Relaxed structures: Fd-3m ZnAl2O4(110) on F-43m SiGe(110)

1 cell of ZnAl2O4(110) on 2 of SiGe(110), with [1-10] along [001]; the film is strained by −3.0% and −3.0% in the plane and +2.2% along its normal. The learned potential PET-MAD placed the film on the substrate, for up to three pairs of terminations. DFT then relaxed up to 6 Å on each side of the interface, with the rest of the substrate held and the rest of the film rigid, and the same atoms of each slab alone.

The interface (28 Al, 24 Ge, 4 H, 56 O, 24 Si and 14 Zn atoms), relaxed in r2SCAN+rVV10:
150
Lattice="0 5.5305 0 -7.8213 0 0 0 0 60.48" pbc="T T F"
H -5.859 3.64 7.828
H -1.949 3.64 7.828
H -7.807 0.519 7.857
H -3.897 0.519 7.857
Si -7.814 1.399 9.065
Si -3.903 1.399 9.065
Ge -5.858 2.748 9.08
Ge -1.948 2.748 9.08
Ge -7.814 0.002 11
Ge -3.903 0.002 11
Si -5.86 4.153 10.999
Si -1.95 4.153 10.999
Si -7.819 1.384 12.953
Si -3.908 1.384 12.953
Ge -5.862 2.767 12.955
Ge -1.952 2.767 12.955
Ge -3.911 0 14.908
Ge 0 0 14.908
Si -5.866 4.148 14.908
Si -1.955 4.148 14.908
Si -3.911 1.383 16.864
Si 0 1.383 16.864
Ge -5.866 2.765 16.864
Ge -1.955 2.765 16.864
Ge -3.911 0 18.819
Ge 0 0 18.819
Si -5.866 4.148 18.819
Si -1.955 4.148 18.819
Si -3.911 1.383 20.774
Si 0 1.383 20.774
Ge -5.866 2.765 20.774
Ge -1.955 2.765 20.774
Ge -3.911 0 22.73
Ge 0 0 22.73
Si -5.866 4.148 22.73
Si -1.955 4.148 22.73
Si -3.911 1.383 24.685
Si 0 1.383 24.685
Ge -5.866 2.765 24.685
Ge -1.955 2.765 24.685
Ge -3.892 0.006 26.647
Si -5.839 4.147 26.631
Si -1.94 4.151 26.646
Ge -7.798 5.529 26.654
Si -3.873 1.332 28.642
Si -7.775 1.417 28.595
Ge -1.935 2.739 28.592
Ge -5.782 2.773 28.585
Si -5.801 4.271 30.445
Si -2.069 4.261 30.429
Ge -7.73 0.148 30.629
Ge -3.848 0.239 30.806
O -6.312 3.257 31.758
O -2.087 3.353 32.009
Al -0.208 3.326 32.171
Zn -7.068 0.532 33.136
O -0.474 2.039 33.413
Zn -5.244 3.256 33.395
O -4.11 1.794 33.507
Al -2.369 1.94 33.463
O -0.448 4.533 33.498
Al -2.35 4.604 33.534
O -4.103 4.725 33.527
O -2.336 0.519 34.605
O -2.175 3.254 34.726
Al -4.3 0.506 34.768
O -6.162 0.505 34.947
Al -0.34 3.264 34.924
O -6.325 3.261 35.023
Zn -1.395 0.5 36.306
O -4.351 1.71 36.298
Al -6.212 1.873 36.285
O -0.27 2.028 36.318
Zn -3.277 3.263 36.332
O -0.271 4.499 36.327
Al -6.214 4.656 36.281
O -4.351 4.819 36.297
O -6.124 0.5 37.569
O -6.314 3.262 37.569
Al -4.264 0.498 37.754
Al -0.353 3.263 37.753
O -2.404 0.496 37.937
O -2.214 3.265 37.937
Zn -7.132 0.492 39.209
O -4.188 1.733 39.209
Al -2.309 1.88 39.209
O -0.429 2.029 39.209
Zn -5.307 3.27 39.209
O -0.438 4.487 39.208
Al -2.308 4.646 39.209
O -4.179 4.804 39.208
O -2.403 0.497 40.481
O -2.214 3.265 40.481
Al -4.263 0.498 40.664
Al -0.354 3.264 40.666
O -6.124 0.5 40.849
O -6.314 3.262 40.849
Zn -1.397 0.504 42.121
O -4.348 1.722 42.12
Al -6.219 1.88 42.121
O -0.268 2.039 42.12
Zn -3.221 3.258 42.121
O -0.277 4.498 42.121
Al -6.22 4.646 42.121
O -4.34 4.794 42.121
O -6.124 0.5 43.393
O -6.314 3.262 43.393
Al -4.264 0.498 43.577
Al -0.353 3.263 43.576
O -2.404 0.496 43.761
O -2.214 3.265 43.76
Zn -7.132 0.492 45.033
O -4.188 1.733 45.033
Al -2.309 1.88 45.033
O -0.429 2.029 45.033
Zn -5.307 3.27 45.033
O -0.438 4.487 45.032
Al -2.308 4.646 45.033
O -4.179 4.804 45.032
O -2.403 0.497 46.305
O -2.214 3.265 46.305
Al -4.263 0.498 46.488
Al -0.354 3.264 46.489
O -6.124 0.5 46.672
O -6.314 3.262 46.673
O -4.345 1.706 47.945
O -0.275 2.014 47.92
Zn -3.3 3.264 47.884
O -0.274 4.513 47.918
O -4.345 4.821 47.944
Zn -1.435 0.498 47.961
Al -6.199 1.894 47.954
Al -6.199 4.633 47.954
O -6.135 0.498 49.216
O -6.337 3.263 49.245
Al -0.335 3.263 49.304
Al -4.313 0.501 49.512
O -2.175 3.262 49.453
O -2.392 0.5 49.687
Zn -7.179 0.495 50.733
Al -2.441 1.999 50.738
Al -2.44 4.529 50.733
O -4.183 1.807 50.787
O -0.517 1.963 50.816
O -0.521 4.562 50.804
O -4.18 4.723 50.783
Zn -5.323 3.267 51.295
O -2.172 3.265 52.094
Al -0.37 3.268 52.058
O -6.628 3.288 52.659

The strained slab of Fd-3m ZnAl2O4(110) alone (28 Al, 56 O and 14 Zn atoms), relaxed in r2SCAN+rVV10:
98
Lattice="0 5.5305 0 -7.8213 0 0 0 0 34.56" pbc="T T F"
O -6.553 3.249 6.749
O -2.099 3.24 7.297
Al -0.298 3.241 7.338
Zn -5.259 3.239 8.119
O -4.112 1.78 8.612
O -0.443 1.94 8.587
O -0.444 4.536 8.592
O -4.112 4.697 8.614
Zn -7.1 0.472 8.656
Al -2.373 1.975 8.653
Al -2.373 4.502 8.655
O -2.323 0.474 9.708
Al -4.24 0.474 9.886
O -2.104 3.237 9.936
O -6.26 3.238 10.147
Al -0.263 3.238 10.087
O -6.063 0.473 10.184
Zn -1.36 0.473 11.434
Al -6.124 1.868 11.446
Al -6.124 4.607 11.446
O -4.27 1.68 11.452
O -0.2 1.991 11.475
Zn -3.221 3.238 11.514
O -0.199 4.485 11.477
O -4.27 4.795 11.453
O -6.048 0.474 12.728
O -6.238 3.236 12.728
Al -4.189 0.473 12.913
Al -0.277 3.237 12.912
O -2.328 0.471 13.096
O -2.138 3.239 13.096
Zn -7.056 0.467 14.368
O -4.112 1.707 14.368
Al -2.233 1.855 14.368
O -0.353 2.003 14.368
Zn -5.231 3.244 14.368
O -0.362 4.461 14.367
Al -2.233 4.62 14.368
O -4.103 4.779 14.367
O -2.327 0.471 15.64
O -2.138 3.239 15.64
Al -4.188 0.472 15.823
Al -0.278 3.238 15.825
O -6.049 0.474 16.008
O -6.238 3.236 16.008
Zn -1.321 0.479 17.28
O -4.272 1.696 17.279
Al -6.143 1.855 17.28
O -0.193 2.014 17.279
Zn -3.145 3.232 17.28
O -0.202 4.473 17.28
Al -6.144 4.62 17.28
O -4.264 4.768 17.28
O -6.048 0.474 18.552
O -6.238 3.236 18.552
Al -4.189 0.473 18.736
Al -0.277 3.237 18.735
O -2.328 0.471 18.92
O -2.138 3.239 18.919
Zn -7.056 0.467 20.192
O -4.112 1.707 20.192
Al -2.233 1.855 20.192
O -0.353 2.003 20.192
Zn -5.231 3.244 20.192
O -0.362 4.461 20.191
Al -2.233 4.62 20.192
O -4.103 4.779 20.191
O -2.327 0.471 21.464
O -2.138 3.239 21.464
Al -4.188 0.472 21.647
Al -0.278 3.238 21.648
O -6.049 0.474 21.831
O -6.238 3.236 21.832
Zn -3.224 3.238 23.043
Zn -1.359 0.473 23.12
O -4.269 1.68 23.104
Al -6.123 1.868 23.113
O -0.199 1.988 23.079
O -0.199 4.487 23.077
Al -6.123 4.607 23.113
O -4.269 4.795 23.103
O -6.059 0.472 24.375
O -6.261 3.237 24.404
Al -0.26 3.237 24.463
O -2.099 3.236 24.613
Al -4.237 0.475 24.671
O -2.317 0.474 24.846
Zn -7.103 0.47 25.892
O -4.107 1.781 25.946
Al -2.365 1.974 25.897
Al -2.364 4.504 25.892
O -4.105 4.697 25.942
O -0.441 1.937 25.976
O -0.445 4.537 25.963
Zn -5.248 3.241 26.454
Al -0.294 3.243 27.217
O -2.096 3.239 27.253
O -6.552 3.263 27.818
